Relaxed structures from a DFT study of 1,3-dimethylimidazol-2-ylidene adsorbed on Mo(110), with half a layer of O in threefold hollows (2×1)

They can include metastable forms and reference structures, such as a clean host or a free molecule. Learned potentials proposed many of the starting structures, and made any amorphous part.

A slab (C5H8Mo64N2O8), relaxed in r2SCAN+rVV10 with the first 32 atoms held:
87
Lattice="10.8912 0 0 -3.6304 10.2683 0 0 0 29" pbc="T T F"
Mo 0.908 1.284 5
Mo 3.63 1.284 5
Mo 6.353 1.284 5
Mo 9.076 1.284 5
Mo 0 3.851 5
Mo 2.723 3.851 5
Mo 5.446 3.851 5
Mo 8.168 3.851 5
Mo -0.908 6.418 5
Mo 1.815 6.418 5
Mo 4.538 6.418 5
Mo 7.261 6.418 5
Mo -1.815 8.985 5
Mo 0.908 8.985 5
Mo 3.63 8.985 5
Mo 6.353 8.985 5
Mo 0 0 7.223
Mo 2.723 0 7.223
Mo 5.446 0 7.223
Mo 8.168 0 7.223
Mo -0.908 2.567 7.223
Mo 1.815 2.567 7.223
Mo 4.538 2.567 7.223
Mo 7.261 2.567 7.223
Mo -1.815 5.134 7.223
Mo 0.908 5.134 7.223
Mo 3.63 5.134 7.223
Mo 6.353 5.134 7.223
Mo -2.723 7.701 7.223
Mo 0 7.701 7.223
Mo 2.723 7.701 7.223
Mo 5.446 7.701 7.223
Mo 3.609 1.297 9.416
Mo 9.058 1.311 9.42
Mo 2.706 3.862 9.426
Mo 8.147 3.869 9.421
Mo 1.803 6.443 9.448
Mo 7.239 6.435 9.43
Mo 6.336 9.003 9.422
Mo 0.899 1.291 9.478
Mo 6.344 1.296 9.471
Mo -0.008 3.859 9.473
Mo 5.434 3.858 9.482
Mo -0.916 6.425 9.487
Mo 4.517 6.447 9.488
Mo -1.815 8.987 9.48
Mo 0.922 8.976 9.463
Mo 3.639 8.998 9.492
Mo 5.326 0.087 11.595
Mo 10.779 0.076 11.622
Mo 4.428 2.628 11.627
Mo 9.863 2.646 11.618
Mo 3.489 5.246 11.603
Mo 8.943 5.209 11.63
Mo 8.038 7.787 11.628
Mo 1.835 2.524 11.681
Mo 7.272 2.547 11.683
Mo 0.881 5.086 11.667
Mo 6.351 5.103 11.69
Mo -0.001 7.646 11.708
Mo 5.443 7.687 11.693
Mo -0.911 10.227 11.664
Mo 4.551 10.227 11.674
Mo 2.58 7.671 11.95
O 1.308 0.903 12.808
O 6.789 0.929 12.791
O 0.398 3.45 12.811
O 5.806 3.469 12.816
O -0.538 6.007 12.829
O 4.968 6.05 12.824
O -1.414 8.604 12.817
O 4.143 8.686 12.905
H 0.661 10.056 13.74
C 1.875 7.483 14.128
H 1.857 4.406 14.234
H 3.463 5.226 14.2
H 5.851 0.03 14.571
C 2.528 5.097 14.743
C 1.229 9.862 14.665
N 1.305 8.445 14.927
N 1.899 6.39 14.958
H 4.308 0.069 15.474
H 2.773 4.684 15.722
C 1.321 6.656 16.175
C 0.947 7.951 16.157
H 1.238 5.905 16.94
H 0.474 8.565 16.901

A slab (C5H8Mo64N2O8), relaxed in r2SCAN+rVV10 with the first 32 atoms held:
87
Lattice="10.8912 0 0 -3.6304 10.2683 0 0 0 29" pbc="T T F"
Mo 0.908 1.284 5
Mo 3.63 1.284 5
Mo 6.353 1.284 5
Mo 9.076 1.284 5
Mo 0 3.851 5
Mo 2.723 3.851 5
Mo 5.446 3.851 5
Mo 8.168 3.851 5
Mo -0.908 6.418 5
Mo 1.815 6.418 5
Mo 4.538 6.418 5
Mo 7.261 6.418 5
Mo -1.815 8.985 5
Mo 0.908 8.985 5
Mo 3.63 8.985 5
Mo 6.353 8.985 5
Mo 0 0 7.223
Mo 2.723 0 7.223
Mo 5.446 0 7.223
Mo 8.168 0 7.223
Mo -0.908 2.567 7.223
Mo 1.815 2.567 7.223
Mo 4.538 2.567 7.223
Mo 7.261 2.567 7.223
Mo -1.815 5.134 7.223
Mo 0.908 5.134 7.223
Mo 3.63 5.134 7.223
Mo 6.353 5.134 7.223
Mo -2.723 7.701 7.223
Mo 0 7.701 7.223
Mo 2.723 7.701 7.223
Mo 5.446 7.701 7.223
Mo 3.613 1.295 9.425
Mo 9.054 1.301 9.422
Mo 2.711 3.875 9.448
Mo 8.146 3.868 9.43
Mo 7.243 6.435 9.422
Mo 0.886 8.998 9.416
Mo 6.335 9.014 9.421
Mo 0.9 1.292 9.473
Mo 6.341 1.291 9.482
Mo -0.008 3.859 9.487
Mo 5.423 3.88 9.491
Mo -0.909 6.42 9.479
Mo 1.829 6.41 9.461
Mo 4.547 6.433 9.489
Mo -1.824 8.993 9.478
Mo 3.621 8.997 9.473
Mo 5.334 0.061 11.626
Mo 10.771 0.08 11.622
Mo 9.848 2.64 11.63
Mo 4.4 2.672 11.609
Mo 8.944 5.22 11.627
Mo 2.604 7.787 11.597
Mo 8.056 7.778 11.621
Mo 1.783 2.521 11.663
Mo 7.259 2.534 11.69
Mo 0.903 5.081 11.704
Mo 6.352 5.119 11.692
Mo -0.004 7.662 11.664
Mo 5.458 7.662 11.673
Mo -0.891 10.227 11.682
Mo 4.547 10.247 11.686
Mo 3.489 5.114 11.932
O 1.31 0.889 12.812
O 6.715 0.902 12.818
O 0.367 3.443 12.825
O 5.873 3.484 12.823
O -0.507 6.037 12.817
O -1.416 8.605 12.808
O 4.061 8.627 12.794
O 5.054 6.119 12.901
H 1.553 7.428 13.741
H 3.302 2.092 13.777
C 2.817 4.901 14.115
H 3.086 7.74 14.596
C 3.611 2.563 14.716
H 4.685 2.739 14.688
C 2.112 7.26 14.675
N 2.895 3.805 14.94
N 2.25 5.846 14.934
H 3.354 1.871 15.516
H 1.527 7.707 15.476
C 2.362 4.058 16.181
C 1.953 5.343 16.177
H 2.326 3.306 16.947
H 1.483 5.941 16.936

A slab (C5H8Mo64N2O8), relaxed in r2SCAN+rVV10 with the first 32 atoms held:
87
Lattice="10.8912 0 0 -3.6304 10.2683 0 0 0 29" pbc="T T F"
Mo 0.908 1.284 5
Mo 3.63 1.284 5
Mo 6.353 1.284 5
Mo 9.076 1.284 5
Mo 0 3.851 5
Mo 2.723 3.851 5
Mo 5.446 3.851 5
Mo 8.168 3.851 5
Mo -0.908 6.418 5
Mo 1.815 6.418 5
Mo 4.538 6.418 5
Mo 7.261 6.418 5
Mo -1.815 8.985 5
Mo 0.908 8.985 5
Mo 3.63 8.985 5
Mo 6.353 8.985 5
Mo 0 0 7.223
Mo 2.723 0 7.223
Mo 5.446 0 7.223
Mo 8.168 0 7.223
Mo -0.908 2.567 7.223
Mo 1.815 2.567 7.223
Mo 4.538 2.567 7.223
Mo 7.261 2.567 7.223
Mo -1.815 5.134 7.223
Mo 0.908 5.134 7.223
Mo 3.63 5.134 7.223
Mo 6.353 5.134 7.223
Mo -2.723 7.701 7.223
Mo 0 7.701 7.223
Mo 2.723 7.701 7.223
Mo 5.446 7.701 7.223
Mo 0.88 1.281 9.447
Mo 9.05 1.285 9.402
Mo 8.155 3.863 9.41
Mo 1.817 6.421 9.445
Mo 7.247 6.449 9.408
Mo 0.892 8.994 9.43
Mo 6.327 8.997 9.412
Mo 3.599 1.312 9.465
Mo 6.329 1.299 9.489
Mo 0.003 3.847 9.475
Mo 2.722 3.852 9.492
Mo 5.439 3.873 9.487
Mo -0.916 6.425 9.469
Mo 4.53 6.426 9.488
Mo -1.815 8.999 9.478
Mo 3.619 8.99 9.486
Mo 5.351 0.065 11.629
Mo 10.779 0.112 11.592
Mo 9.867 2.622 11.604
Mo 6.385 5.129 11.642
Mo 8.962 5.246 11.595
Mo 2.623 7.771 11.64
Mo 8.072 7.782 11.619
Mo 7.291 2.525 11.656
Mo 0.882 5.112 11.667
Mo 0.023 7.686 11.687
Mo 5.471 7.68 11.671
Mo -0.916 10.244 11.679
Mo 4.552 10.232 11.688
Mo 1.821 2.565 11.835
Mo 4.438 2.621 11.759
Mo 3.488 5.174 11.796
O 6.761 0.906 12.822
O 0.258 3.498 12.822
O 6.013 3.544 12.795
O -0.514 6.069 12.805
O 5.07 6.106 12.837
O -1.414 8.612 12.809
O 4.03 8.6 12.819
O 1.257 0.837 12.852
C 3.058 3.188 13.466
N 3.133 4.529 14.046
H 2.924 0.6 14.232
N 4.022 2.402 14.174
H 1.053 5.002 14.202
H 4.623 0.483 14.776
C 3.719 1.093 14.782
C 1.964 5.082 14.783
C 4.263 4.508 14.918
C 4.756 3.276 15.001
H 2.171 6.132 14.989
H 4.585 5.416 15.399
H 5.603 2.91 15.559
H 1.831 4.532 15.719
H 3.374 1.242 15.81

A slab (C5H8Mo64N2O8), relaxed in r2SCAN+rVV10 with the first 32 atoms held:
87
Lattice="10.8912 0 0 -3.6304 10.2683 0 0 0 29" pbc="T T F"
Mo 0.908 1.284 5
Mo 3.63 1.284 5
Mo 6.353 1.284 5
Mo 9.076 1.284 5
Mo 0 3.851 5
Mo 2.723 3.851 5
Mo 5.446 3.851 5
Mo 8.168 3.851 5
Mo -0.908 6.418 5
Mo 1.815 6.418 5
Mo 4.538 6.418 5
Mo 7.261 6.418 5
Mo -1.815 8.985 5
Mo 0.908 8.985 5
Mo 3.63 8.985 5
Mo 6.353 8.985 5
Mo 0 0 7.223
Mo 2.723 0 7.223
Mo 5.446 0 7.223
Mo 8.168 0 7.223
Mo -0.908 2.567 7.223
Mo 1.815 2.567 7.223
Mo 4.538 2.567 7.223
Mo 7.261 2.567 7.223
Mo -1.815 5.134 7.223
Mo 0.908 5.134 7.223
Mo 3.63 5.134 7.223
Mo 6.353 5.134 7.223
Mo -2.723 7.701 7.223
Mo 0 7.701 7.223
Mo 2.723 7.701 7.223
Mo 5.446 7.701 7.223
Mo 3.632 1.288 9.416
Mo 9.083 1.277 9.426
Mo 2.718 3.853 9.424
Mo 8.178 3.858 9.449
Mo 1.818 6.422 9.419
Mo 0.908 9 9.415
Mo 6.348 8.981 9.42
Mo 0.921 1.28 9.483
Mo 6.34 1.285 9.473
Mo -0.001 3.872 9.487
Mo 5.432 3.853 9.488
Mo -0.878 6.422 9.496
Mo 4.53 6.41 9.483
Mo 7.29 6.402 9.458
Mo -1.802 8.988 9.47
Mo 3.616 8.985 9.478
Mo 10.825 0 11.649
Mo 7.3 2.486 11.61
Mo 9.878 2.653 11.602
Mo 5.499 7.64 11.624
Mo 8.077 7.754 11.596
Mo 4.612 10.219 11.622
Mo 5.377 0.062 11.667
Mo 1.861 2.491 11.68
Mo 4.455 2.642 11.68
Mo 0.944 5.079 11.679
Mo 6.417 5.075 11.658
Mo 3.559 5.198 11.679
Mo 0.058 7.608 11.664
Mo 2.655 7.772 11.674
Mo -0.853 10.21 11.662
Mo 8.96 5.02 12.001
O 1.299 0.858 12.809
O 5.88 1.691 12.81
O 0.462 3.431 12.817
O 4.986 4.271 12.822
O 4.087 6.833 12.81
O -1.332 8.588 12.774
O 3.195 9.408 12.801
O -0.374 6.064 12.9
H 7.1 7.501 13.821
C 8.189 4.823 14.134
H 7.982 1.75 14.171
H 9.625 2.477 14.209
H -2.151 7.564 14.525
C 8.669 2.393 14.724
C 7.718 7.234 14.696
N 8.106 3.714 14.944
N 7.672 5.811 14.939
H 7.296 7.748 15.556
H 8.851 1.943 15.7
C 7.51 4 16.148
C 7.236 5.321 16.145
H 7.346 3.244 16.895
H 6.785 5.954 16.888

A slab (C5H8Mo64N2O8), relaxed in rev-vdW-DF2 with the first 32 atoms held:
87
Lattice="10.9054 0 0 -3.6351 10.2817 0 0 0 29.0377" pbc="T T F"
Mo 0.909 1.286 5.007
Mo 3.635 1.286 5.007
Mo 6.361 1.286 5.007
Mo 9.088 1.286 5.007
Mo 0 3.856 5.007
Mo 2.727 3.856 5.007
Mo 5.453 3.856 5.007
Mo 8.179 3.856 5.007
Mo -0.909 6.426 5.007
Mo 1.817 6.426 5.007
Mo 4.544 6.426 5.007
Mo 7.27 6.426 5.007
Mo -1.817 8.997 5.007
Mo 0.909 8.997 5.007
Mo 3.635 8.997 5.007
Mo 6.361 8.997 5.007
Mo 0 0 7.232
Mo 2.727 0 7.232
Mo 5.453 0 7.232
Mo 8.179 0 7.232
Mo -0.909 2.57 7.232
Mo 1.817 2.57 7.232
Mo 4.544 2.57 7.232
Mo 7.27 2.57 7.232
Mo -1.817 5.141 7.232
Mo 0.909 5.141 7.232
Mo 3.635 5.141 7.232
Mo 6.361 5.141 7.232
Mo -2.727 7.711 7.232
Mo 0 7.711 7.232
Mo 2.727 7.711 7.232
Mo 5.453 7.711 7.232
Mo 3.613 1.3 9.427
Mo 9.067 1.314 9.431
Mo 2.707 3.868 9.437
Mo 8.156 3.874 9.431
Mo 7.246 6.444 9.44
Mo 6.343 9.016 9.433
Mo 0.898 1.293 9.49
Mo 6.351 1.297 9.483
Mo -0.008 3.864 9.484
Mo 5.439 3.863 9.494
Mo -0.919 6.432 9.498
Mo 1.806 6.455 9.46
Mo 4.524 6.455 9.496
Mo -1.819 8.998 9.491
Mo 0.922 8.987 9.472
Mo 3.641 9.007 9.506
Mo 5.335 0.086 11.608
Mo 10.79 0.084 11.637
Mo 4.428 2.64 11.64
Mo 9.873 2.656 11.634
Mo 8.951 5.222 11.645
Mo 3.491 5.264 11.617
Mo 8.045 7.804 11.643
Mo 1.83 2.535 11.692
Mo 7.272 2.555 11.694
Mo 0.875 5.1 11.679
Mo 6.351 5.116 11.699
Mo -0.009 7.662 11.718
Mo 5.437 7.702 11.701
Mo -0.918 10.246 11.673
Mo 4.549 10.248 11.685
Mo 2.573 7.688 11.986
O 1.314 0.908 12.83
O 6.796 0.933 12.815
O 0.402 3.459 12.837
O 5.819 3.477 12.838
O 4.981 6.062 12.849
O -1.416 8.618 12.841
O -0.539 6.019 12.853
O 4.152 8.703 12.93
H 0.668 10.072 13.765
H 3.487 5.237 14.236
C 1.881 7.49 14.165
H 1.882 4.392 14.279
H 5.852 0.043 14.64
C 1.219 9.877 14.71
C 2.549 5.099 14.787
N 1.902 6.39 14.996
N 1.299 8.454 14.966
H 4.276 0.067 15.514
H 2.804 4.691 15.775
C 1.304 6.65 16.21
C 0.925 7.95 16.192
H 0.437 8.562 16.941
H 1.211 5.892 16.978

A slab (C5H8Mo64N2O8), relaxed in vdW-DF2 with the first 32 atoms held:
87
Lattice="11.1831 0 0 -3.7277 10.5435 0 0 0 29.7772" pbc="T T F"
Mo 0.932 1.318 5.134
Mo 3.727 1.318 5.134
Mo 6.523 1.318 5.134
Mo 9.319 1.318 5.134
Mo 0 3.954 5.134
Mo 2.796 3.954 5.134
Mo 5.592 3.954 5.134
Mo 8.387 3.954 5.134
Mo -0.932 6.59 5.134
Mo 1.864 6.59 5.134
Mo 4.66 6.59 5.134
Mo 7.456 6.59 5.134
Mo -1.864 9.226 5.134
Mo 0.932 9.226 5.134
Mo 3.727 9.226 5.134
Mo 6.523 9.226 5.134
Mo 0 0 7.417
Mo 2.796 0 7.417
Mo 5.592 0 7.417
Mo 8.387 0 7.417
Mo -0.932 2.636 7.417
Mo 1.864 2.636 7.417
Mo 4.66 2.636 7.417
Mo 7.456 2.636 7.417
Mo -1.864 5.272 7.417
Mo 0.932 5.272 7.417
Mo 3.727 5.272 7.417
Mo 6.523 5.272 7.417
Mo -2.796 7.907 7.417
Mo 0 7.907 7.417
Mo 2.796 7.907 7.417
Mo 5.592 7.907 7.417
Mo 0.924 1.325 9.734
Mo 3.7 1.333 9.662
Mo 6.517 1.332 9.724
Mo 9.298 1.35 9.672
Mo -0.005 3.963 9.728
Mo 2.779 3.961 9.681
Mo 5.58 3.958 9.739
Mo 8.364 3.973 9.674
Mo -0.938 6.595 9.743
Mo 1.854 6.626 9.698
Mo 4.646 6.624 9.73
Mo 7.431 6.609 9.682
Mo -1.866 9.227 9.733
Mo 0.953 9.215 9.713
Mo 6.506 9.249 9.674
Mo 3.742 9.237 9.756
Mo 5.448 0.103 11.886
Mo 11.052 0.086 11.934
Mo 4.535 2.681 11.947
Mo 10.108 2.715 11.932
Mo 3.551 5.429 11.896
Mo 9.162 5.356 11.947
Mo 8.239 7.997 11.942
Mo 1.901 2.583 11.998
Mo 7.479 2.613 11.998
Mo 0.902 5.206 11.982
Mo 6.524 5.234 12.002
Mo 0.026 7.836 12.029
Mo 5.591 7.891 12.003
Mo -0.914 10.489 11.975
Mo 4.679 10.491 11.991
Mo 2.609 7.816 12.409
O 1.35 0.913 13.127
O 6.963 0.944 13.108
O 0.411 3.529 13.136
O 5.944 3.554 13.138
O 5.108 6.204 13.146
O -1.443 8.82 13.134
O -0.566 6.152 13.16
O 4.259 8.921 13.242
H 0.699 10.157 14.465
H 3.584 5.218 14.66
C 2.081 7.594 14.705
H 1.923 4.536 14.753
H 2.397 10.451 14.929
C 1.451 10.018 15.244
C 2.676 5.143 15.252
N 2.155 6.494 15.543
N 1.612 8.587 15.548
H 1.101 10.519 16.145
H 2.929 4.676 16.203
C 1.713 6.796 16.827
C 1.373 8.108 16.83
H 1.689 6.059 17.608
H 0.996 8.738 17.614
